Relaxed structures from a DFT study of these cases:
- B in place of one Rh atom in the top plane of the Rh(111) surface
- B in place of one Rh atom 2.2 Å below the Rh(111) surface
- B in place of one Rh atom 4.3 Å below the Rh(111) surface

They can include metastable forms, forms that only their symmetry keeps from distorting, and reference structures, such as a clean host or a free molecule. Many lattices were held, and may come from another functional. Learned potentials proposed many of the starting structures, and made any amorphous part.

A slab (1 B and 53 Rh atoms), relaxed in rev-vdW-DF2 with the first 18 atoms held:
54
Lattice="8.0755 0 0 -4.0377 6.9936 0 0 0 24.5" pbc="T T F"
Rh 1.346 0.777 5.5
Rh 4.038 0.777 5.5
Rh 6.73 0.777 5.5
Rh 0 3.108 5.5
Rh 2.692 3.108 5.5
Rh 5.384 3.108 5.5
Rh -1.346 5.439 5.5
Rh 1.346 5.439 5.5
Rh 4.038 5.439 5.5
Rh 0 0 7.698
Rh 2.692 0 7.698
Rh 5.384 0 7.698
Rh -1.346 2.331 7.698
Rh 1.346 2.331 7.698
Rh 4.038 2.331 7.698
Rh -2.692 4.662 7.698
Rh 0 4.662 7.698
Rh 2.692 4.662 7.698
Rh 5.391 1.55 9.879
Rh 0.005 1.555 9.875
Rh 2.691 1.556 9.872
Rh -1.344 3.889 9.875
Rh 1.347 3.885 9.874
Rh 4.036 3.885 9.872
Rh -2.693 6.217 9.88
Rh -0.002 6.213 9.875
Rh 2.694 6.212 9.875
Rh 1.347 0.778 12.088
Rh 4.051 0.776 12.072
Rh 6.731 0.776 12.087
Rh -0.006 3.112 12.09
Rh 2.699 3.104 12.083
Rh 5.391 3.098 12.072
Rh -1.347 5.44 12.08
Rh 1.339 5.443 12.09
Rh 4.037 5.438 12.088
Rh 2.658 0.031 14.284
Rh 5.389 0.005 14.271
Rh 1.337 2.343 14.275
Rh 4.041 2.329 14.254
Rh 6.728 2.324 14.271
Rh -0.005 4.665 14.271
Rh 2.677 4.664 14.275
Rh 5.34 4.676 14.284
Rh -4.033 6.991 14.279
B -1.821 5.714 15.845
Rh 0.034 1.502 16.406
Rh 2.689 1.594 16.429
Rh 5.363 1.566 16.419
Rh 4.002 3.868 16.429
Rh 2.754 6.214 16.406
Rh -1.35 3.814 16.481
Rh 1.341 3.888 16.451
Rh 0.06 6.256 16.48

A slab (1 B and 53 Rh atoms), relaxed in rev-vdW-DF2 with the first 18 atoms held:
54
Lattice="8.0755 0 0 -4.0377 6.9936 0 0 0 24.5" pbc="T T F"
Rh 1.346 0.777 5.5
Rh 4.038 0.777 5.5
Rh 6.73 0.777 5.5
Rh 0 3.108 5.5
Rh 2.692 3.108 5.5
Rh 5.384 3.108 5.5
Rh -1.346 5.439 5.5
Rh 1.346 5.439 5.5
Rh 4.038 5.439 5.5
Rh 0 0 7.698
Rh 2.692 0 7.698
Rh 5.384 0 7.698
Rh -1.346 2.331 7.698
Rh 1.346 2.331 7.698
Rh 4.038 2.331 7.698
Rh -2.692 4.662 7.698
Rh 0 4.662 7.698
Rh 2.692 4.662 7.698
Rh 0 1.557 9.871
Rh 2.691 1.555 9.872
Rh 5.384 1.555 9.872
Rh -1.351 3.886 9.879
Rh 1.351 3.886 9.879
Rh 4.038 3.883 9.872
Rh -2.693 6.216 9.874
Rh 0 6.225 9.876
Rh 2.693 6.216 9.874
Rh 1.352 0.788 12.076
Rh 4.038 0.802 12.081
Rh 6.724 0.788 12.076
Rh 0 3.111 12.089
Rh 2.711 3.097 12.096
Rh 5.365 3.097 12.096
Rh -1.342 5.435 12.086
Rh 1.342 5.435 12.086
Rh 4.038 5.425 12.083
Rh 2.664 0.012 14.232
Rh 5.411 0.012 14.232
Rh 2.723 4.595 14.247
Rh 5.352 4.595 14.247
Rh 1.368 2.341 14.25
Rh 6.707 2.342 14.25
Rh 0 4.658 14.251
Rh 4.037 6.98 14.264
B 4.037 1.316 15.072
Rh 4.037 3.858 16.34
Rh 0 1.524 16.384
Rh -1.34 3.915 16.388
Rh 1.34 3.915 16.388
Rh -2.711 6.199 16.41
Rh 0 6.211 16.422
Rh 2.711 6.199 16.41
Rh 2.647 1.623 16.495
Rh 5.428 1.623 16.495

A slab (1 B and 53 Rh atoms), relaxed in rev-vdW-DF2 with the first 18 atoms held:
54
Lattice="8.0755 0 0 -4.0377 6.9936 0 0 0 24.5" pbc="T T F"
Rh 1.346 0.777 5.5
Rh 4.038 0.777 5.5
Rh 6.73 0.777 5.5
Rh 0 3.108 5.5
Rh 2.692 3.108 5.5
Rh 5.384 3.108 5.5
Rh -1.346 5.439 5.5
Rh 1.346 5.439 5.5
Rh 4.038 5.439 5.5
Rh 0 0 7.698
Rh 2.692 0 7.698
Rh 5.384 0 7.698
Rh -1.346 2.331 7.698
Rh 1.346 2.331 7.698
Rh 4.038 2.331 7.698
Rh -2.692 4.662 7.698
Rh 0 4.662 7.698
Rh 2.692 4.662 7.698
Rh 0 1.554 9.876
Rh 2.692 1.553 9.872
Rh 5.382 1.555 9.87
Rh -1.346 3.885 9.885
Rh 1.352 3.879 9.875
Rh 4.037 3.884 9.87
Rh -2.692 6.216 9.877
Rh -0.002 6.225 9.876
Rh 2.689 6.215 9.87
Rh 1.359 0.784 12.086
Rh 4.047 0.805 12.091
Rh 6.723 0.776 12.077
Rh 0.01 3.107 12.096
Rh 2.721 3.1 12.089
Rh 5.377 3.105 12.084
Rh 1.332 5.429 12.07
Rh 4.033 5.433 12.078
Rh -1.342 5.452 12.099
Rh 6.667 2.328 14.222
Rh 2.677 4.644 14.235
Rh 5.352 4.618 14.224
Rh 1.327 6.984 14.231
Rh 2.728 0.073 14.279
Rh 1.412 2.327 14.277
Rh -0.031 4.648 14.257
Rh 4.031 6.991 14.259
B 3.505 2.1 14.981
Rh 5.237 1.555 16.281
Rh 3.964 3.782 16.305
Rh -0.112 1.518 16.392
Rh -1.41 3.848 16.371
Rh 1.285 3.89 16.418
Rh -2.777 6.151 16.389
Rh -0.028 6.168 16.415
Rh 2.65 6.194 16.388
Rh 2.547 1.469 16.615

A slab (1 B and 53 Rh atoms), relaxed in rev-vdW-DF2 with the first 18 atoms held:
54
Lattice="8.0755 0 0 -4.0377 6.9936 0 0 0 24.5" pbc="T T F"
Rh 1.346 0.777 5.5
Rh 4.038 0.777 5.5
Rh 6.73 0.777 5.5
Rh 0 3.108 5.5
Rh 2.692 3.108 5.5
Rh 5.384 3.108 5.5
Rh -1.346 5.439 5.5
Rh 1.346 5.439 5.5
Rh 4.038 5.439 5.5
Rh 0 0 7.698
Rh 2.692 0 7.698
Rh 5.384 0 7.698
Rh -1.346 2.331 7.698
Rh 1.346 2.331 7.698
Rh 4.038 2.331 7.698
Rh -2.692 4.662 7.698
Rh 0 4.662 7.698
Rh 2.692 4.662 7.698
Rh -0.006 1.545 9.876
Rh 2.677 1.567 9.888
Rh 5.386 1.553 9.885
Rh -1.402 3.894 9.887
Rh 1.344 3.887 9.877
Rh 4.019 3.892 9.888
Rh -2.708 6.226 9.886
Rh 2.697 6.227 9.876
Rh -0.036 6.261 9.887
B -0.482 4.941 11.431
Rh 1.387 0.713 12.09
Rh 4.02 0.772 12.102
Rh 6.737 0.773 12.087
Rh -0.009 3.068 12.121
Rh 2.708 3.099 12.098
Rh 5.379 3.126 12.102
Rh 4.114 5.435 12.09
Rh 1.376 5.468 12.121
Rh 5.378 0.003 14.276
Rh 1.354 2.327 14.26
Rh 4.036 2.332 14.272
Rh 6.724 2.334 14.276
Rh -2.661 4.68 14.257
Rh -0.041 4.686 14.26
Rh 2.699 4.657 14.26
Rh -4.027 6.987 14.255
Rh -1.346 6.958 14.257
Rh 0.005 1.551 16.416
Rh 2.689 1.56 16.421
Rh 5.382 1.555 16.425
Rh -1.341 3.889 16.431
Rh 1.355 3.88 16.412
Rh 4.031 3.885 16.421
Rh -2.687 6.214 16.431
Rh -0.001 6.21 16.431
Rh 2.697 6.214 16.416

A slab (1 B and 53 Rh atoms), relaxed in rev-vdW-DF2 with the first 18 atoms held:
54
Lattice="8.0755 0 0 -4.0377 6.9936 0 0 0 24.5" pbc="T T F"
Rh 1.346 0.777 5.5
Rh 4.038 0.777 5.5
Rh 6.73 0.777 5.5
Rh 0 3.108 5.5
Rh 2.692 3.108 5.5
Rh 5.384 3.108 5.5
Rh -1.346 5.439 5.5
Rh 1.346 5.439 5.5
Rh 4.038 5.439 5.5
Rh 0 0 7.698
Rh 2.692 0 7.698
Rh 5.384 0 7.698
Rh -1.346 2.331 7.698
Rh 1.346 2.331 7.698
Rh 4.038 2.331 7.698
Rh -2.692 4.662 7.698
Rh 0 4.662 7.698
Rh 2.692 4.662 7.698
Rh 2.686 1.549 9.866
Rh -0.007 1.55 9.869
Rh 5.389 1.552 9.874
Rh -1.348 3.902 9.886
Rh 1.339 3.883 9.866
Rh 4.044 3.889 9.88
Rh -2.679 6.206 9.886
Rh -0.023 6.203 9.879
Rh 2.692 6.222 9.874
Rh 4.025 0.812 12.046
Rh 1.369 5.411 12.046
Rh 1.336 0.764 12.065
Rh 6.742 0.784 12.072
Rh -0.016 3.106 12.065
Rh 2.699 3.112 12.085
Rh 5.419 3.166 12.078
Rh 4.106 5.441 12.078
B -0.514 5.92 12.71
Rh 6.724 2.325 14.248
Rh -2.68 4.669 14.245
Rh 4.03 6.992 14.248
Rh 5.383 -0.001 14.262
Rh 1.354 2.336 14.266
Rh 4.041 2.342 14.262
Rh -0.026 4.627 14.264
Rh 2.703 4.66 14.262
Rh -1.389 6.989 14.264
Rh 0.01 1.56 16.412
Rh 2.706 1.575 16.442
Rh 5.385 1.552 16.407
Rh -1.34 3.888 16.423
Rh 1.371 3.887 16.442
Rh 4.045 3.889 16.411
Rh -2.686 6.22 16.423
Rh 0.003 6.218 16.439
Rh 2.69 6.218 16.407
